Relaxed point defects in Sr2HfO4 (P42/ncm)

Each is one defect in a periodic cell, named by the atoms that it adds and removes. Nearby atoms may have rearranged, and its site needn't be the most stable one. Unless it was free, the lattice is the bulk crystal's, which may come from another functional.

La in place of one Sr atom (Hf16LaO64Sr31, charge +1), loosely relaxed in r2SCAN:
112
Lattice="11.6418 0 0 0 11.6418 0 0 0 12.5753" pbc="T T T"
O 10.22 1.425 0.001
Hf 5.822 2.911 0.013
Hf 2.912 5.82 0.013
Hf 8.729 5.82 -0.001
O 10.179 7.291 0.005
Hf 5.822 8.728 0
O 1.428 10.217 0.004
O 7.293 10.178 0.007
O 4.353 1.454 0.068
O 1.457 4.351 0.069
O 4.368 4.366 0.319
O 10.197 4.361 0.338
O 4.363 10.195 0.339
O 10.228 10.226 0.343
La 0.088 0.084 1.872
Sr 5.95 0.077 1.865
Sr 2.832 2.83 1.865
Sr 8.652 2.836 1.869
Sr 0.079 5.948 1.864
Sr 5.908 5.904 1.872
Sr 8.65 8.649 1.861
Sr 2.835 8.651 1.869
O 8.539 0.251 2.046
O 8.486 6.07 2.041
O 0.249 8.534 2.046
O 6.071 8.481 2.041
O 2.5 0.214 2.05
O 0.213 2.496 2.05
O 6.084 2.66 2.052
O 2.662 6.084 2.052
O 11.422 11.415 4.146
O 3.157 3.157 4.235
O 8.973 3.172 4.236
O 5.58 5.578 4.248
O 11.4 5.578 4.231
O 3.171 8.972 4.237
O 8.972 8.969 4.229
O 5.579 11.397 4.23
Sr 5.744 2.996 4.425
Sr 11.556 3.003 4.43
Sr 2.997 5.742 4.425
Sr 8.805 5.741 4.42
Sr 5.743 8.803 4.419
Sr 11.557 8.792 4.433
Sr 3.002 11.555 4.431
Sr 8.793 11.554 4.433
O 1.453 1.453 5.951
O 7.278 1.454 5.97
O 1.455 7.277 5.971
O 7.277 7.276 5.982
O 10.193 1.452 6.234
O 1.454 10.193 6.24
Hf 0.009 0.007 6.288
Hf 5.821 -0.001 6.281
O 4.364 1.451 6.287
Hf 2.912 2.91 6.284
Hf 8.73 2.911 6.28
O 1.453 4.362 6.288
O 7.277 4.363 6.302
Hf 0 5.82 6.283
Hf 5.821 5.819 6.296
O 4.365 7.276 6.3
O 10.188 7.275 6.28
Hf 2.913 8.729 6.281
Hf 8.729 8.727 6.273
O 7.278 10.187 6.279
O 10.196 10.194 6.539
O 4.364 4.363 6.606
O 10.193 4.36 6.593
O 4.363 10.191 6.593
Sr 2.844 0.075 8.141
Sr 8.652 0.069 8.139
Sr 0.076 2.843 8.142
Sr 5.907 2.824 8.147
Sr 2.825 5.905 8.147
Sr 8.657 5.905 8.148
Sr 0.072 8.649 8.139
Sr 5.907 8.656 8.148
O 0.239 0.24 8.302
O 6.072 0.242 8.33
O 2.651 2.649 8.331
O 8.507 2.644 8.329
O 0.242 6.07 8.331
O 6.073 6.073 8.344
O 2.647 8.503 8.33
O 8.506 8.505 8.326
O 5.563 3.124 10.537
O 11.399 3.156 10.533
O 3.126 5.561 10.537
O 9.001 5.568 10.53
O 5.571 8.998 10.531
O 11.388 8.986 10.525
O 3.157 11.396 10.533
O 8.985 11.386 10.524
Sr 2.994 2.992 10.704
Sr 8.798 2.997 10.698
Sr 5.732 5.73 10.711
Sr 11.569 5.752 10.702
Sr 3 8.795 10.698
Sr 8.799 8.8 10.699
Sr 5.755 11.566 10.701
Sr 11.56 11.56 10.684
O 7.27 7.268 12.25
O 1.448 1.446 12.264
O 7.282 1.451 12.269
O 1.453 7.28 12.268
Hf 11.639 2.922 12.549
Hf 2.924 11.637 12.549
Hf 8.729 0 12.559
O 7.278 4.361 12.565
O 4.363 7.277 12.565
Hf 0.002 8.728 12.559

La in place of one Sr atom (Hf16LaO64Sr31, atomic moments summing to 0.7 μB), loosely relaxed in r2SCAN:
112
Lattice="11.6418 0 0 0 11.6418 0 0 0 12.5753" pbc="T T T"
O 10.203 1.438 0.004
Hf 5.82 2.908 0.009
Hf 2.911 5.819 0.01
O 10.179 7.286 0.006
O 1.442 10.199 0.008
O 7.29 10.177 0.008
O 4.356 1.45 0.073
O 1.455 4.353 0.073
O 4.369 4.367 0.315
O 10.197 4.362 0.336
O 4.366 10.194 0.337
O 10.223 10.22 0.349
La 0.096 0.095 1.836
Sr 5.948 0.082 1.85
Sr 0.082 5.949 1.849
Sr 8.646 8.637 1.844
Sr 2.832 2.825 1.85
Sr 8.65 2.833 1.855
Sr 5.905 5.904 1.855
Sr 2.839 8.643 1.854
O 8.476 6.063 2.042
O 6.071 8.473 2.042
O 2.51 0.215 2.062
O 8.53 0.25 2.054
O 0.219 2.509 2.063
O 6.089 2.667 2.055
O 2.667 6.084 2.056
O 0.255 8.528 2.052
O 11.417 11.41 4.138
O 3.163 3.162 4.236
O 8.971 3.179 4.238
O 5.583 5.577 4.248
O 11.398 5.58 4.231
O 3.177 8.97 4.238
O 8.969 8.967 4.228
O 5.583 11.391 4.232
Sr 5.745 2.996 4.422
Sr 11.552 3.009 4.431
Sr 3.002 5.742 4.423
Sr 8.807 5.744 4.414
Sr 5.745 8.799 4.415
Sr 11.555 8.783 4.43
Sr 3.012 11.549 4.431
Sr 8.791 11.552 4.43
O 1.457 1.451 5.947
O 7.28 1.452 5.972
O 1.458 7.274 5.974
O 7.278 7.272 5.986
O 10.196 1.453 6.229
O 1.453 10.189 6.236
Hf 0.008 0.005 6.272
O 4.368 1.453 6.288
Hf 2.912 2.909 6.285
Hf 8.731 2.91 6.281
O 1.452 4.362 6.289
O 7.275 4.36 6.308
Hf 0 5.82 6.283
Hf 5.82 5.818 6.299
O 4.367 7.276 6.307
O 10.19 7.277 6.28
Hf 2.914 8.728 6.281
Hf 8.729 8.725 6.275
O 7.277 10.184 6.279
Hf 5.823 11.64 6.284
O 10.193 10.193 6.535
O 4.364 4.363 6.611
O 10.192 4.362 6.594
O 4.362 10.192 6.594
Sr 2.835 0.075 8.143
Sr 8.653 0.071 8.146
Sr 0.074 2.831 8.143
Sr 0.071 8.648 8.144
Sr 5.909 2.819 8.152
Sr 2.824 5.908 8.153
Sr 8.659 5.909 8.151
Sr 5.908 8.654 8.151
O 0.235 0.234 8.296
O 6.077 0.241 8.332
O 2.646 2.645 8.331
O 8.51 2.642 8.332
O 0.245 6.07 8.332
O 6.078 6.074 8.347
O 2.645 8.506 8.332
O 8.505 8.506 8.33
O 5.557 3.121 10.53
O 11.411 3.152 10.531
O 3.122 5.55 10.53
O 9.005 5.563 10.523
O 5.57 9.005 10.523
O 11.389 8.993 10.522
O 3.153 11.403 10.531
O 8.991 11.382 10.524
Sr 2.994 2.987 10.716
Sr 8.808 2.992 10.716
Sr 5.723 5.724 10.726
Sr 11.568 5.748 10.717
Sr 2.999 8.801 10.717
Sr 8.808 8.802 10.716
Sr 5.749 11.568 10.717
Sr 11.558 11.558 10.694
O 7.269 7.266 12.243
O 1.446 1.443 12.276
O 7.275 1.445 12.269
O 1.448 7.272 12.268
Hf 8.732 -0.001 12.564
Hf 11.639 2.916 12.557
O 7.281 4.356 12.553
Hf 8.73 5.819 12.571
O 4.359 7.278 12.552
Hf 0.001 8.728 12.561
Hf 5.821 8.726 12.572
Hf 2.92 11.636 12.556

La in place of one Sr atom (Hf16LaO64Sr31, charge +1), relaxed in HSE06:
112
Lattice="11.6418 0 0 0 11.6418 0 0 0 12.5753" pbc="T T T"
O 10.219 1.427 0.001
Hf 5.822 2.911 0.011
Hf 2.913 5.82 0.012
Hf 8.729 5.82 0
O 10.18 7.291 0.006
Hf 5.822 8.728 0.001
O 1.429 10.216 0.003
O 7.293 10.179 0.007
O 4.353 1.454 0.063
O 1.456 4.351 0.064
O 4.369 4.367 0.32
O 10.196 4.36 0.341
O 4.362 10.194 0.342
O 10.231 10.229 0.348
La 0.092 0.088 1.869
Sr 5.953 0.079 1.864
Sr 2.83 2.829 1.861
Sr 8.649 2.834 1.874
Sr 5.91 5.907 1.874
Sr 0.082 5.95 1.864
Sr 2.834 8.648 1.873
Sr 8.648 8.647 1.865
O 2.487 0.22 2.048
O 8.535 0.257 2.047
O 0.22 2.483 2.048
O 6.091 2.653 2.05
O 2.656 6.09 2.049
O 8.477 6.077 2.04
O 0.257 8.53 2.046
O 6.078 8.474 2.04
O 11.412 11.408 4.137
O 3.166 3.165 4.232
O 8.98 3.18 4.24
O 5.573 5.572 4.248
O 11.392 5.57 4.231
O 3.18 8.979 4.24
O 8.981 8.978 4.231
O 5.571 11.39 4.231
Sr 5.742 2.999 4.424
Sr 11.551 3.004 4.433
Sr 2.999 5.74 4.424
Sr 8.807 5.739 4.42
Sr 5.741 8.806 4.42
Sr 11.556 8.794 4.435
Sr 3.004 11.549 4.433
Sr 8.795 11.553 4.435
O 1.454 1.453 5.947
O 7.277 1.454 5.969
O 1.455 7.276 5.97
O 7.277 7.275 5.979
O 10.193 1.452 6.24
O 1.454 10.193 6.245
Hf 0.009 0.007 6.284
Hf 5.822 -0.001 6.282
O 4.364 1.451 6.286
Hf 2.912 2.911 6.281
Hf 8.73 2.911 6.282
O 1.453 4.362 6.287
O 7.276 4.363 6.301
Hf 0.001 5.82 6.283
Hf 5.82 5.819 6.296
O 4.364 7.275 6.3
O 10.189 7.276 6.281
Hf 2.913 8.729 6.283
Hf 8.729 8.727 6.274
O 7.278 10.188 6.281
O 10.196 10.194 6.547
O 4.364 4.363 6.608
O 10.193 4.36 6.6
O 4.363 10.191 6.6
Sr 2.842 0.08 8.142
Sr 8.647 0.073 8.142
Sr 0.082 2.841 8.142
Sr 5.908 2.821 8.146
Sr 2.822 5.906 8.146
Sr 8.652 5.907 8.148
Sr 0.075 8.645 8.142
Sr 5.909 8.651 8.148
O 0.246 0.247 8.299
O 6.078 0.249 8.33
O 2.646 2.644 8.327
O 8.498 2.639 8.331
O 0.25 6.076 8.33
O 6.078 6.077 8.344
O 2.642 8.495 8.331
O 8.496 8.494 8.326
O 5.556 3.133 10.536
O 11.394 3.165 10.533
O 3.135 5.554 10.536
O 9.005 5.562 10.531
O 5.564 9.003 10.532
O 11.381 8.991 10.527
O 3.167 11.392 10.534
O 8.992 11.379 10.527
Sr 2.997 2.996 10.697
Sr 8.801 3 10.698
Sr 5.731 5.729 10.712
Sr 11.564 5.751 10.698
Sr 3.002 8.799 10.698
Sr 8.804 8.804 10.698
Sr 5.754 11.561 10.698
Sr 11.557 11.556 10.682
O 7.272 7.27 12.248
O 1.447 1.445 12.259
O 7.281 1.449 12.265
O 1.451 7.279 12.265
Hf 11.638 2.922 12.548
Hf 2.924 11.636 12.548
Hf 8.73 0.001 12.56
O 7.279 4.36 12.565
O 4.362 7.278 12.565
Hf 0.002 8.728 12.559

La in place of one Sr atom (Hf16LaO64Sr31, atomic moments summing to 0.7 μB), relaxed in HSE06:
112
Lattice="11.6418 0 0 0 11.6418 0 0 0 12.5753" pbc="T T T"
O 10.205 1.437 0.009
Hf 5.821 2.908 0.009
Hf 2.911 5.818 0.009
O 10.18 7.287 0.006
O 1.44 10.203 0.01
O 7.29 10.177 0.007
O 4.356 1.451 0.062
O 1.455 4.352 0.062
O 4.37 4.367 0.318
O 10.196 4.361 0.341
O 4.364 10.193 0.341
O 10.228 10.225 0.356
La 0.104 0.1 1.833
Sr 5.952 0.084 1.84
Sr 2.831 2.827 1.84
Sr 0.088 5.949 1.84
Sr 8.642 8.638 1.843
Sr 8.643 2.829 1.851
Sr 5.91 5.906 1.852
Sr 2.832 8.639 1.851
O 8.471 6.073 2.045
O 6.076 8.468 2.045
O 2.501 0.226 2.06
O 8.521 0.258 2.054
O 0.229 2.497 2.06
O 6.09 2.657 2.056
O 2.661 6.087 2.056
O 0.261 8.517 2.053
O 11.414 11.408 4.137
O 3.168 3.165 4.234
O 8.978 3.181 4.24
O 5.574 5.57 4.249
O 11.392 5.571 4.232
O 3.182 8.976 4.24
O 8.978 8.974 4.231
O 5.574 11.389 4.232
Sr 5.74 2.999 4.418
Sr 11.547 3.008 4.429
Sr 3.003 5.737 4.418
Sr 8.811 5.737 4.412
Sr 5.74 8.806 4.412
Sr 11.553 8.795 4.425
Sr 3.012 11.543 4.428
Sr 8.8 11.549 4.426
O 1.457 1.451 5.941
O 7.28 1.452 5.966
O 1.458 7.273 5.966
O 7.278 7.273 5.976
O 10.196 1.453 6.24
O 1.454 10.19 6.243
Hf 0.008 0.005 6.277
O 4.366 1.452 6.286
Hf 2.913 2.91 6.282
Hf 8.731 2.91 6.282
O 1.452 4.36 6.286
O 7.275 4.36 6.303
Hf 0.001 5.82 6.284
Hf 5.821 5.818 6.298
O 4.366 7.275 6.303
O 10.19 7.277 6.281
Hf 2.913 8.728 6.282
Hf 8.729 8.726 6.275
O 7.277 10.185 6.281
Hf 5.823 11.639 6.284
O 10.194 10.194 6.55
O 4.363 4.363 6.615
O 10.192 4.361 6.604
O 4.362 10.191 6.604
Sr 2.838 0.081 8.147
Sr 8.646 0.075 8.149
Sr 0.083 2.835 8.147
Sr 0.078 8.642 8.149
Sr 5.911 2.817 8.153
Sr 2.82 5.908 8.154
Sr 8.65 5.909 8.156
Sr 5.912 8.647 8.156
O 0.247 0.245 8.296
O 6.079 0.248 8.331
O 2.644 2.641 8.328
O 8.499 2.639 8.331
O 0.251 6.075 8.331
O 6.079 6.076 8.345
O 2.642 8.495 8.331
O 8.497 8.494 8.328
O 5.552 3.132 10.528
O 11.401 3.156 10.528
O 3.135 5.549 10.528
O 9.007 5.559 10.524
O 5.563 9.005 10.524
O 11.383 8.997 10.523
O 3.159 11.396 10.528
O 8.999 11.379 10.523
Sr 2.998 2.995 10.718
Sr 8.809 3 10.723
Sr 5.725 5.722 10.734
Sr 11.562 5.742 10.722
Sr 3.003 8.805 10.723
Sr 8.81 8.807 10.719
Sr 5.745 11.559 10.722
Sr 11.554 11.551 10.698
O 7.272 7.268 12.245
O 1.443 1.439 12.272
O 7.276 1.446 12.263
O 1.449 7.273 12.263
Hf 8.732 -0.001 12.564
Hf 11.639 2.918 12.553
O 7.281 4.357 12.559
Hf 8.731 5.819 12.574
O 4.36 7.278 12.559
Hf 0.002 8.729 12.564
Hf 5.822 8.728 12.574
Hf 2.921 11.635 12.553

One Hf vacancy (Hf15O64Sr32), relaxed in r2SCAN:
111
Lattice="11.6418 0 0 0 11.6418 0 11.6418 11.6418 12.5753" pbc="T T T"
O 1.527 4.313 0.022
O 10.149 7.315 0.036
Hf 5.825 8.728 0.021
Hf 11.641 8.725 0.022
O 1.513 10.157 0.032
O 7.319 10.157 0.121
Hf 8.749 11.646 0.065
O 4.429 4.43 0.293
O 10.229 4.408 0.307
O 4.419 10.226 0.378
O 10.251 10.235 0.399
Sr 11.751 5.911 1.837
Sr 2.844 8.647 1.846
Sr 11.827 11.771 1.808
Sr 2.841 2.843 1.884
Sr 8.685 2.875 1.854
Sr 5.879 5.846 1.929
Sr 8.646 8.638 1.857
Sr 5.976 11.774 1.875
O 6.025 2.697 2.039
O 8.45 6.051 2.045
O 2.713 11.967 2.028
O 11.862 2.654 2.055
O 2.692 6.033 2.058
O 6.052 8.378 2.059
O 11.925 8.437 2.076
O 8.594 11.966 2.133
O 11.529 5.664 4.248
O 8.989 8.942 4.179
O 14.856 9.003 4.191
O 11.984 11.26 4.204
O 5.569 11.501 4.217
O 8.717 14.987 4.207
O 5.374 5.417 4.301
Sr 14.735 11.659 4.346
Sr 8.902 5.818 4.417
Sr 14.527 5.813 4.431
Sr 11.529 8.678 4.446
Sr 5.785 8.862 4.387
O 14.307 14.429 4.422
Sr 6.036 14.561 4.424
Sr 11.677 14.764 4.428
Sr 9.16 11.604 4.594
O 12.454 11.479 5.55
O 7.288 7.16 5.859
O 13.166 7.304 5.986
O 7.454 12.994 5.985
O 10.37 13.385 6.009
O 12.918 10.215 6.098
Hf 14.608 8.792 6.211
O 7.073 10.025 6.222
O 10.211 7.336 6.267
O 16.055 7.424 6.309
Hf 8.704 8.754 6.252
Hf 5.87 11.669 6.296
O 16.193 13.323 6.283
Hf 8.822 14.578 6.256
Hf 17.469 17.474 6.303
Hf 14.665 14.686 6.428
O 7.121 15.91 6.421
O 12.989 15.917 6.406
Hf 11.636 17.512 6.404
O 9.976 10.217 6.498
O 15.853 10.4 6.538
O 10.07 16.2 6.571
O 15.826 16.196 6.802
Sr 11.577 9.065 8.109
Sr 8.949 11.706 8.148
Sr 11.587 14.131 8.136
Sr 17.564 8.74 8.166
Sr 14.21 11.516 8.234
O 14.095 13.976 8.211
Sr 17.731 14.388 8.171
Sr 8.624 17.607 8.153
Sr 14.418 17.801 8.192
O 8.451 8.487 8.33
O 14.229 8.767 8.285
O 17.832 11.853 8.327
O 8.673 14.257 8.337
O 17.695 17.837 8.346
O 11.921 17.898 8.366
O 11.779 11.721 8.622
O 14.865 11.372 10.535
O 11.436 14.839 10.509
O 17.208 14.801 10.48
O 14.781 17.193 10.487
O 20.637 17.224 10.508
O 17.226 20.676 10.543
O 20.571 11.344 10.589
Sr 14.589 14.587 10.622
O 11.351 20.615 10.568
Sr 17.459 11.56 10.682
Sr 20.507 14.643 10.723
Sr 11.545 17.425 10.666
Sr 17.375 17.384 10.691
Sr 20.431 20.449 10.713
Sr 14.62 20.494 10.726
Sr 11.519 11.527 10.866
O 18.89 18.896 12.221
O 13.081 13.067 12.281
O 18.897 13.068 12.307
O 13.068 18.878 12.26
O 21.813 13.142 12.545
O 15.971 13.168 12.528
Hf 17.466 14.565 12.545
O 18.968 15.968 12.537
Hf 14.565 17.457 12.55
O 15.953 18.974 12.529
Hf 14.606 11.651 12.567
Hf 11.657 14.575 12.552
Hf 20.365 17.472 12.57
